Relaxed structures from a DFT study of interstitial P in B4C (Cm)

They can include metastable forms and reference structures, such as a clean host or a free molecule. Learned potentials proposed many of the starting structures, and made any amorphous part.

A periodic cell (B96C24P, charge -2, net moment 1 μB), relaxed in DD-RSH-CAM:
121
Lattice="-4.8622 0 8.8409 -8.7521 -5.594 -0.0004 8.7521 -5.594 0.0004" pbc="T T T"
B -4.335 -8.431 0.046
C -2.617 -8.401 0.016
B -0.02 -5.6 0.036
C 1.732 -5.603 0.021
B -4.313 -2.807 0.026
C -2.581 -2.802 0.017
B 0.954 -9.73 0.469
B -3.45 -4.265 0.527
B 0.925 -1.422 0.523
B -3.468 -6.976 0.553
B 0.883 -7.028 0.561
B 5.303 -6.969 0.566
B 5.293 -4.26 0.569
B 0.874 -4.163 0.573
B -6.316 -6.502 1.331
B -6.29 -4.684 1.279
B -0.484 -10.23 1.376
B -1.951 -9.287 1.376
B -4.909 -7.511 1.448
B -1.973 -7.499 1.379
B 2.383 -6.508 1.39
B 2.379 -4.703 1.391
B -4.885 -3.712 1.423
B -1.959 -3.72 1.377
B -1.938 -1.91 1.398
B -0.498 -0.881 1.418
B 3.839 -7.488 1.453
B -0.557 -6.511 1.471
B -0.554 -4.7 1.475
B 3.836 -3.739 1.475
B 1.101 -9.697 2.178
B -7.715 -7.012 2.241
B -3.416 -6.991 2.301
B 0.932 -7.046 2.339
B -3.404 -4.247 2.284
B 5.369 -4.246 2.317
B 0.926 -4.143 2.337
B -3.393 -1.4 2.312
B -6.851 -5.56 2.743
B -8.578 -5.478 2.746
B -2.531 -8.394 2.836
B 1.827 -5.596 2.825
B -2.529 -2.852 2.843
B -4.338 -8.413 2.931
B -4.324 -2.811 2.914
B 0.032 -5.607 2.951
C 1.035 -8.429 3.13
C -3.291 -5.617 3.13
C 5.518 -5.628 3.14
C 0.978 -2.753 3.115
B -4.631 -5.604 3.614
B 4.178 -5.605 3.646
B -0.317 -8.934 3.654
B -0.385 -2.326 3.696
C -1.624 -8.348 4.131
C -5.978 -5.573 4.11
C 2.81 -5.583 4.094
C -1.683 -2.98 4.168
C -9.443 -6.538 4.254
B -9.227 -4.991 4.257
C -5.093 -8.388 4.409
B 1.966 -8.37 4.416
C -0.689 -5.629 4.441
C -5.05 -2.792 4.407
B 1.897 -2.798 4.413
B -2.288 -0.102 4.421
B -2.434 -5.642 4.471
B -1.75 -9.677 4.969
B -5.96 -6.964 4.96
B -1.539 -7.043 4.959
B 2.852 -6.937 4.957
B -1.553 -4.26 4.975
B -5.869 -4.201 4.973
B 2.826 -4.225 4.953
B -1.848 -1.696 5.068
B -4.434 -9.285 5.793
B -4.441 -7.494 5.778
B -8.899 -6.796 5.755
B -0.041 -6.514 5.799
B -0.044 -4.732 5.804
B -4.363 -3.68 5.791
B -4.418 -1.88 5.787
B -3.024 -10.269 5.907
B -7.385 -7.558 5.915
B 1.425 -7.425 5.878
B -2.993 -6.535 5.894
B -2.976 -4.727 5.902
B 1.386 -3.743 5.876
B -3.057 -0.916 5.905
P -8.525 -4.759 5.956
B -7.183 -3.541 5.965
B -5.865 -6.952 6.716
B -1.47 -7.049 6.724
B 2.933 -6.94 6.718
B -5.741 -4.195 6.734
B -1.471 -4.223 6.738
B 2.902 -4.215 6.708
B -1.536 -9.778 6.779
B -1.548 -1.505 6.778
B -4.989 -8.376 7.23
B -4.915 -2.769 7.24
B -11.22 -5.613 7.349
B -0.598 -5.63 7.256
B -6.764 -8.41 7.365
B -9.511 -5.678 7.374
B -2.4 -5.63 7.376
B -6.679 -2.743 7.398
C -5.732 -5.568 7.544
C 3.061 -5.577 7.529
C -1.31 -8.406 7.574
C -1.338 -2.882 7.601
B -7.19 -5.567 7.687
B -2.673 -8.39 7.98
B 1.715 -5.594 8.009
B -2.67 -2.818 8.061
C -4.012 -8.355 8.483
C -8.42 -5.648 8.524
C 0.38 -5.615 8.533
C -4.014 -2.796 8.542
B -13.57 -5.578 8.834
C -11.855 -5.586 8.805

A periodic cell (B96C24P, charge -3), relaxed in DD-RSH-CAM:
121
Lattice="-4.8622 0 8.8409 -8.7521 -5.594 -0.0004 8.7521 -5.594 0.0004" pbc="T T T"
C -2.62 -8.405 0.016
B -8.71 -5.569 0.009
B -0.031 -5.599 0.03
C 1.728 -5.602 0.019
B -4.312 -2.815 0.011
C -2.577 -2.801 0.013
B 4.414 -2.84 0.047
B 0.95 -9.719 0.479
B -3.449 -4.283 0.509
B 0.919 -1.412 0.534
B -3.469 -6.975 0.551
B 0.886 -7.029 0.552
B 5.302 -6.974 0.56
B 5.289 -4.261 0.569
B 0.87 -4.159 0.572
B -6.319 -6.496 1.339
B -6.291 -4.679 1.28
B -0.486 -10.223 1.399
B -1.958 -9.288 1.381
B -4.913 -7.512 1.446
B -1.977 -7.503 1.378
B 3.837 -7.49 1.443
B 2.38 -6.507 1.387
B 2.375 -4.701 1.389
B -4.883 -3.713 1.411
B -1.962 -3.719 1.37
B -1.94 -1.907 1.399
B -0.499 -0.87 1.434
B -0.559 -6.514 1.467
B -0.557 -4.699 1.472
B 3.832 -3.74 1.475
B 1.103 -9.683 2.188
B -7.721 -6.999 2.253
B -3.42 -6.994 2.297
B 0.927 -7.046 2.339
B -3.407 -4.247 2.272
B 5.363 -4.248 2.317
B 0.919 -4.138 2.337
B -3.399 -1.399 2.306
B -6.845 -5.548 2.747
B -2.538 -8.396 2.836
B 1.826 -5.593 2.822
B -8.569 -5.454 2.781
B -2.535 -2.853 2.837
B -4.345 -8.413 2.927
B 0.031 -5.605 2.946
B -4.327 -2.808 2.906
C 1.032 -8.42 3.146
C -3.292 -5.617 3.124
C 5.512 -5.63 3.135
C 0.962 -2.744 3.124
B -4.628 -5.597 3.618
B -0.308 -8.962 3.709
B 4.186 -5.603 3.675
B -0.402 -2.306 3.711
C -1.631 -8.36 4.115
C -5.973 -5.562 4.116
C 2.808 -5.573 4.091
C -1.699 -2.978 4.166
C -9.487 -6.521 4.27
C -5.104 -8.385 4.405
B 1.969 -8.352 4.421
C -0.691 -5.628 4.435
B -9.105 -5.014 4.351
C -5.047 -2.78 4.405
B 1.885 -2.795 4.418
B -2.289 -0.102 4.421
B -2.433 -5.645 4.465
B -1.538 -7.054 4.946
B -1.678 -9.698 4.979
B -5.969 -6.959 4.963
B 2.851 -6.921 4.959
B -1.556 -4.259 4.969
B -5.868 -4.18 4.979
B 2.82 -4.222 4.952
B -1.87 -1.706 5.093
B -4.433 -9.289 5.776
B -4.447 -7.495 5.771
B -8.978 -6.856 5.782
B -0.045 -6.51 5.79
B -0.049 -4.731 5.799
B -4.359 -3.667 5.789
B -4.427 -1.865 5.784
B -3.017 -10.281 5.875
B -7.413 -7.567 5.917
B 1.429 -7.401 5.876
B -2.993 -6.54 5.887
B -2.977 -4.728 5.898
B 1.384 -3.747 5.877
B -3.088 -0.898 5.906
B -7.189 -3.491 5.96
P -8.299 -4.91 6.078
B -5.847 -9.805 6.706
B -1.506 -9.784 6.726
B -1.469 -7.056 6.714
B -5.859 -6.941 6.716
B 2.934 -6.927 6.723
B -5.727 -4.184 6.734
B -1.476 -4.229 6.735
B -1.599 -1.518 6.785
B -4.984 -8.374 7.224
B -0.602 -5.634 7.249
B -4.912 -2.756 7.239
B -6.764 -8.405 7.364
B -9.528 -5.687 7.368
B -11.216 -5.591 7.354
B -2.403 -5.636 7.371
B -6.672 -2.732 7.396
C -1.293 -8.414 7.548
C -5.722 -5.559 7.54
C 3.064 -5.565 7.538
B -7.219 -5.577 7.555
C -1.346 -2.903 7.608
B -2.663 -8.458 7.931
B 1.714 -5.593 8.006
B -2.676 -2.793 8.053
C -3.995 -8.358 8.473
C -8.412 -5.67 8.519
C 0.378 -5.616 8.526
C -4.016 -2.785 8.549
C -11.858 -5.574 8.812

A periodic cell (B96C24P, charge +2, net moment 1 μB), relaxed in r2SCAN with forces of up to 0.18 eV/Å left:
121
Lattice="-4.8622 0 8.8409 -8.7521 -5.594 -0.0004 8.7521 -5.594 0.0004" pbc="T T T"
B -0.098 -5.617 0.039
B 0.862 -9.794 0.498
B -3.571 -6.926 0.506
B 5.342 -6.926 0.476
B -3.512 -4.197 0.501
B 5.232 -4.211 0.51
B 0.871 -1.425 0.52
B 0.816 -4.122 0.562
B 0.575 -7.21 0.655
B -2.015 -9.27 1.318
B -2.113 -7.469 1.308
B -6.375 -6.479 1.338
B -6.365 -4.684 1.325
B -2.003 -3.656 1.32
B -1.95 -1.882 1.326
B -0.589 -10.268 1.42
B -4.971 -7.458 1.429
B 3.962 -7.387 1.414
B -0.811 -6.439 1.423
C 2.81 -6.278 1.376
B -0.627 -4.653 1.448
B -4.946 -3.651 1.415
B -0.558 -0.896 1.43
B 2.476 -4.622 1.491
B 3.826 -3.635 1.465
B 1.824 -7.345 1.884
B -3.431 -4.18 2.248
B -3.422 -9.787 2.266
B 0.92 -9.791 2.25
B -3.472 -6.943 2.264
B 5.404 -6.926 2.261
B 0.947 -4.178 2.291
B 0.951 -1.413 2.264
B 0.429 -7.012 2.451
B -2.546 -8.369 2.775
B 1.766 -5.688 2.818
B -6.93 -5.584 2.789
B -2.529 -2.767 2.774
B -4.339 -8.361 2.917
B -8.735 -5.59 2.913
B -0.105 -5.497 2.926
B -4.311 -2.76 2.901
C 1.259 -8.368 3.001
C -3.311 -5.555 3.056
C 5.455 -5.565 3.093
C 1.082 -2.793 3.085
B -0.194 -8.358 3.388
B -4.647 -5.581 3.55
B 4.107 -5.583 3.569
B -0.252 -2.752 3.587
C -1.513 -8.403 4.021
C -5.981 -5.586 4.07
C 2.75 -5.617 4.063
C -1.597 -2.765 4.064
B -2.43 -11.164 4.414
B -6.8 -8.382 4.402
C -5.077 -8.38 4.384
C -9.455 -5.577 4.394
B -2.439 -5.578 4.366
C -0.73 -5.54 4.381
B -6.774 -2.789 4.431
C -5.042 -2.784 4.391
B -1.548 -9.731 4.926
B -1.518 -7.032 4.867
B 2.847 -6.955 4.946
B -5.936 -6.943 4.934
B -5.923 -4.237 4.933
B 2.808 -4.234 4.921
B -1.561 -4.126 4.906
B -1.561 -1.414 4.937
B -4.434 -9.296 5.745
B -4.425 -7.494 5.744
B -0.02 -6.482 5.708
B -0.035 -4.671 5.714
B -3.002 -10.258 5.836
B -7.382 -7.469 5.834
B 1.389 -7.473 5.822
B -8.804 -6.481 5.76
B -2.981 -6.525 5.757
B -8.803 -4.68 5.756
B -2.994 -4.665 5.78
B -7.377 -3.698 5.835
B -4.416 -3.694 5.755
B 1.373 -3.692 5.825
B -4.407 -1.889 5.765
B -2.999 -0.887 5.845
B -1.439 -7.03 6.602
B -1.454 -4.138 6.632
B -1.496 -9.744 6.686
B -5.866 -6.966 6.679
B 2.899 -6.964 6.684
B -5.855 -4.216 6.682
B 2.877 -4.223 6.67
B -1.49 -1.408 6.682
B -2.302 -5.601 7.086
B -0.558 -5.584 7.138
B -5.011 -8.401 7.184
B -9.369 -5.573 7.201
B -4.982 -2.794 7.206
B -6.804 -8.383 7.303
B -11.161 -5.581 7.312
B -6.777 -2.789 7.3
C -1.392 -8.348 7.511
C -5.745 -5.596 7.509
C 3.024 -5.593 7.5
C -1.379 -2.796 7.497
B -2.751 -8.408 7.974
B -7.1 -5.594 7.978
B 1.682 -5.554 7.97
B -2.717 -2.785 7.981
C -4.104 -8.435 8.503
C -8.434 -5.563 8.497
C 0.34 -5.559 8.468
C -4.048 -2.794 8.519
C -7.545 -8.372 8.791
B -0.479 -8.343 8.812
P -3.004 -5.708 8.768
C -11.886 -5.594 8.802
B 3.88 -5.603 8.823
C -7.492 -2.772 8.783
B -0.521 -2.78 8.827
